Relaxed structures: P63mc CdBr2(0001) [4H polytype] on P-3c1 Mg4Nb2O9(0001)

7 cells of CdBr2(0001) on 4 of Mg4Nb2O9(0001), with [1-540] along [11-20]; the film is strained by −2.7% and −2.7% in the plane and +3.0% along its normal. The learned potential PET-MAD placed the film on the substrate, for up to three pairs of terminations. DFT then relaxed up to 6 Å on each side of the interface, with the rest of the substrate held and the rest of the film rigid, and the same atoms of each slab alone.

The interface (56 Br, 28 Cd, 48 Mg, 24 Nb and 108 O atoms), relaxed in r2SCAN+rVV10:
264
Lattice="10.2757 0 0 -5.1378 8.899 0 0 0 57.6" pbc="T T F"
Mg -0.002 2.964 6.516
Mg 5.136 2.964 6.516
Mg -2.571 7.414 6.516
Mg 2.567 7.414 6.516
O 1.679 0.129 6.864
O 6.816 0.129 6.864
O 4.184 1.386 6.862
O 9.321 1.386 6.862
O 1.841 2.925 6.865
O 6.979 2.925 6.865
O -0.89 4.578 6.864
O 4.247 4.578 6.864
O 1.615 5.835 6.862
O 6.753 5.835 6.862
O -0.728 7.375 6.865
O 4.41 7.375 6.865
Nb 2.567 4.447 7.679
Nb 7.705 4.447 7.679
Nb -0.002 8.896 7.679
Nb 5.136 8.896 7.679
Mg 2.568 1.481 8.25
Mg 7.705 1.481 8.25
Mg -0.001 5.93 8.25
Mg 5.137 5.93 8.25
O 0.744 1.305 9.178
O 5.882 1.305 9.178
O -1.814 3.15 9.181
O 3.324 3.15 9.181
O 1.064 4.442 9.179
O 6.201 4.442 9.179
O -1.825 5.754 9.178
O 3.313 5.754 9.178
O -4.383 7.6 9.181
O 0.755 7.6 9.181
O -1.505 8.891 9.179
O 3.633 8.891 9.179
Mg -0.001 2.966 10.044
Mg 5.137 2.966 10.044
Mg -2.57 7.416 10.044
Mg 2.568 7.416 10.044
Nb 0 0 10.687
Nb 5.138 0 10.687
Nb -2.569 4.449 10.687
Nb 2.569 4.449 10.687
O -0.747 1.55 11.499
O 4.391 1.55 11.499
O 1.6 3.028 11.499
O 6.738 3.028 11.499
O -0.853 4.321 11.499
O 4.285 4.321 11.499
O -3.316 5.999 11.499
O 1.822 5.999 11.499
O -0.969 7.477 11.499
O 4.169 7.477 11.499
O -3.422 8.771 11.499
O 1.716 8.771 11.499
Mg 2.569 1.483 12.448
Mg 7.707 1.483 12.448
Mg 0 5.933 12.448
Mg 5.138 5.933 12.448
Mg 0 2.966 12.904
Mg 5.138 2.966 12.904
Mg -2.569 7.416 12.904
Mg 2.569 7.416 12.904
O 3.422 0.128 13.852
O 8.56 0.128 13.852
O 0.969 1.422 13.852
O 6.107 1.422 13.852
O 3.316 2.9 13.852
O 8.454 2.9 13.852
O 0.853 4.578 13.852
O 5.991 4.578 13.852
O -1.6 5.871 13.852
O 3.538 5.871 13.852
O 0.747 7.349 13.852
O 5.885 7.349 13.852
Nb 0 0 14.652
Nb 5.138 0 14.652
Nb -2.569 4.449 14.652
Nb 2.569 4.449 14.652
Mg 2.569 1.483 15.343
Mg 7.707 1.483 15.343
Mg 0 5.933 15.343
Mg 5.138 5.933 15.343
O 1.491 0 16.16
O 6.629 0 16.16
O -0.746 1.291 16.16
O 4.392 1.291 16.16
O 1.823 3.158 16.16
O 6.961 3.158 16.16
O -1.078 4.449 16.16
O 4.06 4.449 16.16
O -3.314 5.741 16.16
O 1.823 5.741 16.16
O -0.746 7.608 16.16
O 4.392 7.608 16.16
Mg 0 2.966 16.978
Mg 5.138 2.966 16.978
Mg -2.569 7.416 16.978
Mg 2.569 7.416 16.978
Nb 0 0 17.669
Nb 5.138 0 17.669
Nb -2.569 4.449 17.669
Nb 2.569 4.449 17.669
O 0.747 1.55 18.469
O 5.885 1.55 18.469
O -1.6 3.028 18.469
O 3.538 3.028 18.469
O 0.853 4.321 18.469
O 5.991 4.321 18.469
O -1.822 5.999 18.469
O 3.316 5.999 18.469
O -4.169 7.477 18.469
O 0.969 7.477 18.469
O -1.716 8.771 18.469
O 3.422 8.771 18.469
Mg 2.569 1.483 19.417
Mg 7.707 1.483 19.417
Mg 0 5.933 19.417
Mg 5.138 5.933 19.417
Mg 0 2.966 19.873
Mg 5.138 2.966 19.873
Mg -2.569 7.416 19.873
Mg 2.569 7.416 19.873
O 1.716 0.128 20.822
O 6.853 0.128 20.822
O 4.169 1.422 20.822
O 9.307 1.422 20.822
O 1.822 2.9 20.822
O 6.96 2.9 20.822
O -0.853 4.578 20.822
O 4.285 4.578 20.822
O 1.6 5.871 20.822
O 6.738 5.871 20.822
O -0.747 7.349 20.822
O 4.391 7.349 20.822
Nb 0 0 21.635
Nb 5.123 0.018 21.652
Nb 7.699 4.427 21.652
Nb 2.592 4.454 21.652
Mg 0 5.933 22.116
Mg 2.548 1.481 22.291
Mg 7.719 1.467 22.291
Mg 5.146 5.952 22.291
O 3.64 0.009 23.125
O 0.738 1.31 23.137
O 5.899 1.275 23.121
O 8.448 3.148 23.125
O 3.292 3.153 23.122
O 6.222 4.471 23.121
O 3.325 5.742 23.125
O -4.373 7.605 23.137
O 3.635 8.884 23.137
O 0.991 4.537 23.217
O -1.705 5.773 23.217
O 0.714 7.489 23.217
Mg -0.011 2.952 24.109
Mg 5.138 2.967 24.074
Mg -2.576 7.433 24.109
Mg 2.587 7.414 24.109
Nb 0 0.001 24.639
Nb 5.14 0.016 24.673
Nb 2.582 4.44 24.673
Nb 7.692 4.444 24.673
Mg 0 5.933 24.745
O 4.387 1.541 25.426
O 6.748 3.03 25.425
O -0.901 4.341 25.428
O 4.278 4.329 25.426
O 1.829 5.949 25.428
O -0.928 7.509 25.428
O -0.731 1.513 25.464
O 1.642 3.026 25.452
O -3.339 5.964 25.452
O 4.193 7.511 25.464
O -3.463 8.776 25.464
O 1.697 8.809 25.452
Mg 2.573 1.464 25.933
Mg 7.721 1.497 25.933
Mg 5.119 5.939 25.933
Br 0.732 3.818 28.52
Br -2.215 6.377 28.52
Br 1.474 7.649 28.52
Br -0.003 0.015 28.575
Br 3.619 1.292 28.568
Br 7.354 2.512 28.567
Br 4.43 5.137 28.569
Cd -0.003 5.948 30.08
Cd 5.903 0.797 30.183
Cd -0.688 2.143 30.183
Cd 2.858 3.408 30.183
Cd 6.643 4.738 30.182
Cd 3.634 7.257 30.184
Cd -2.956 8.443 30.184
Br 5.135 2.982 31.693
Br 8.086 0.464 31.819
Br 1.477 1.684 31.819
Br -1.458 4.261 31.771
Br 2.185 5.531 31.771
Br 5.839 6.796 31.819
Br -0.736 8.051 31.771
Br -0.003 0.012 34.96
Br 3.666 1.284 34.96
Br 7.336 2.555 34.96
Br 0.731 3.826 34.96
Br 4.4 5.098 34.96
Br -2.205 6.369 34.96
Br 1.464 7.64 34.96
Cd 8.07 0.437 36.58
Cd 1.464 1.708 36.58
Cd 5.134 2.979 36.58
Cd -1.472 4.251 36.58
Cd 2.198 5.522 36.58
Cd 5.868 6.793 36.58
Cd -0.738 8.065 36.58
Br 5.868 0.861 38.206
Br -0.738 2.132 38.206
Br 2.932 3.404 38.206
Br 6.602 4.675 38.206
Br -0.004 5.946 38.206
Br 3.666 7.218 38.206
Br -2.94 8.489 38.206
Br -0.004 0.012 41.449
Br 3.666 1.283 41.449
Br 7.335 2.554 41.449
Br 0.73 3.825 41.449
Br 4.399 5.097 41.449
Br -2.206 6.368 41.449
Br 1.464 7.639 41.449
Cd 5.867 0.858 43.071
Cd -0.739 2.129 43.071
Cd 2.931 3.4 43.071
Cd 6.601 4.671 43.071
Cd -0.005 5.943 43.071
Cd 3.665 7.214 43.071
Cd -2.941 8.485 43.071
Br 8.069 0.434 44.697
Br 1.463 1.706 44.697
Br 5.133 2.977 44.697
Br -1.473 4.248 44.697
Br 2.197 5.52 44.697
Br 5.867 6.791 44.697
Br -0.739 8.062 44.697
Br 10.27 0.008 47.837
Br 3.664 1.279 47.837
Br 7.334 2.551 47.837
Br 0.728 3.822 47.837
Br 4.398 5.093 47.837
Br -2.208 6.365 47.837
Br 1.462 7.636 47.837
Cd 8.069 0.433 49.448
Cd 1.463 1.705 49.448
Cd 5.133 2.976 49.448
Cd -1.473 4.247 49.448
Cd 2.197 5.519 49.448
Cd 5.867 6.79 49.448
Cd -0.739 8.061 49.448
Br 5.866 0.858 51.066
Br -0.74 2.129 51.066
Br 2.93 3.4 51.066
Br 6.6 4.672 51.066
Br -0.006 5.943 51.066
Br 3.664 7.214 51.066
Br -2.942 8.485 51.066

The strained slab of P63mc CdBr2(0001) [4H polytype] alone (56 Br and 28 Cd atoms), relaxed in r2SCAN+rVV10:
84
Lattice="10.2757 0 0 -5.1378 8.899 0 0 0 35.84" pbc="T T F"
Br -0.002 0.012 6.669
Br 3.668 1.281 6.668
Br 7.339 2.554 6.672
Br 0.732 3.827 6.668
Br 4.403 5.095 6.669
Br -2.204 6.366 6.668
Br 1.466 7.637 6.669
Cd 5.871 0.858 8.287
Cd -0.733 2.13 8.288
Cd 2.936 3.4 8.287
Cd 6.605 4.672 8.289
Cd -0.001 5.944 8.289
Cd 3.67 7.214 8.287
Cd -2.937 8.486 8.287
Br 8.073 0.432 9.896
Br 1.468 1.703 9.898
Br 5.136 2.973 9.897
Br -1.469 4.246 9.899
Br 2.201 5.516 9.899
Br 5.87 6.789 9.899
Br -0.736 8.061 9.899
Br 10.272 0.003 13.065
Br 3.666 1.275 13.065
Br 7.336 2.546 13.065
Br 0.73 3.817 13.065
Br 4.4 5.089 13.065
Br -2.206 6.36 13.065
Br 1.464 7.631 13.065
Cd 8.07 0.428 14.685
Cd 1.464 1.699 14.685
Cd 5.134 2.97 14.685
Cd -1.472 4.242 14.685
Cd 2.198 5.513 14.685
Cd 5.868 6.784 14.685
Cd -0.738 8.056 14.685
Br 5.868 0.852 16.311
Br -0.738 2.123 16.311
Br 2.932 3.395 16.311
Br 6.602 4.666 16.311
Br -0.004 5.937 16.311
Br 3.666 7.209 16.311
Br -2.94 8.48 16.311
Br 10.271 0.003 19.555
Br 3.665 1.274 19.555
Br 7.335 2.545 19.555
Br 0.73 3.816 19.555
Br 4.399 5.088 19.555
Br -2.206 6.359 19.555
Br 1.463 7.63 19.555
Cd 5.867 0.849 21.176
Cd -0.739 2.12 21.176
Cd 2.931 3.391 21.176
Cd 6.601 4.662 21.176
Cd -0.005 5.934 21.176
Cd 3.665 7.205 21.176
Cd -2.941 8.476 21.176
Br 8.068 0.425 22.802
Br 1.463 1.697 22.802
Br 5.132 2.968 22.802
Br -1.473 4.239 22.802
Br 2.197 5.511 22.802
Br 5.866 6.782 22.802
Br -0.739 8.053 22.802
Br 10.27 -0.001 25.943
Br 3.664 1.27 25.943
Br 7.334 2.542 25.943
Br 0.728 3.813 25.943
Br 4.398 5.084 25.943
Br -2.208 6.356 25.943
Br 1.462 7.627 25.943
Cd 8.069 0.424 27.554
Cd 1.463 1.696 27.554
Cd 5.133 2.967 27.554
Cd -1.473 4.238 27.554
Cd 2.197 5.51 27.554
Cd 5.867 6.781 27.554
Cd -0.739 8.052 27.554
Br 5.866 0.849 29.172
Br -0.74 2.12 29.172
Br 2.93 3.391 29.172
Br 6.6 4.663 29.172
Br -0.006 5.934 29.172
Br 3.664 7.205 29.172
Br -2.942 8.476 29.172
